Relaxed crystal structures

GeSi3O8 (P3221), relaxed in HSE06:
{"group": "P3_221", "cell": {"a": 10.004, "c": 5.506}, "sites": [["Ge", "3a", 0.2391, 0, "2/3"], ["Si", "3a", 0.7322, 0, "2/3"], ["Si", "6c", 0.2354, 0.5027, 0.6809], ["O", "6c", 0.0653, 0.8577, 0.5507], ["O", "6c", 0.073, 0.3752, 0.5637], ["O", "6c", 0.1356, 0.7082, 0.2219], ["O", "6c", 0.211, 0.6352, 0.8038]]}

Li4GeO4 (Cmcm), relaxed in HSE06:
{"group": "Cmcm", "cell": {"a": 7.76, "b": 7.305, "c": 6.039}, "sites": [["Li", "8e", 0.1616, 0, 0], ["Li", "8g", 0.1467, 0.2724, 0.25], ["Ge", "4c", 0, 0.6606, 0.25], ["O", "8f", 0, 0.2041, 0.5071], ["O", "8g", 0.1945, 0.5372, 0.25]]}

Ge(TeO3)2 (P21/c), relaxed in HSE06:
{"group": "P2_1/c", "cell": {"a": 5.251, "b": 7.161, "c": 8.984, "beta": 124.51}, "sites": [["Ge", "2a", 0, 0, 0], ["Te", "4e", 0.2993, 0.1579, 0.781], ["O", "4e", 0.1882, 0.0888, 0.237], ["O", "4e", 0.2764, 0.7048, 0.5873], ["O", "4e", 0.2828, 0.1481, 0.9855]]}
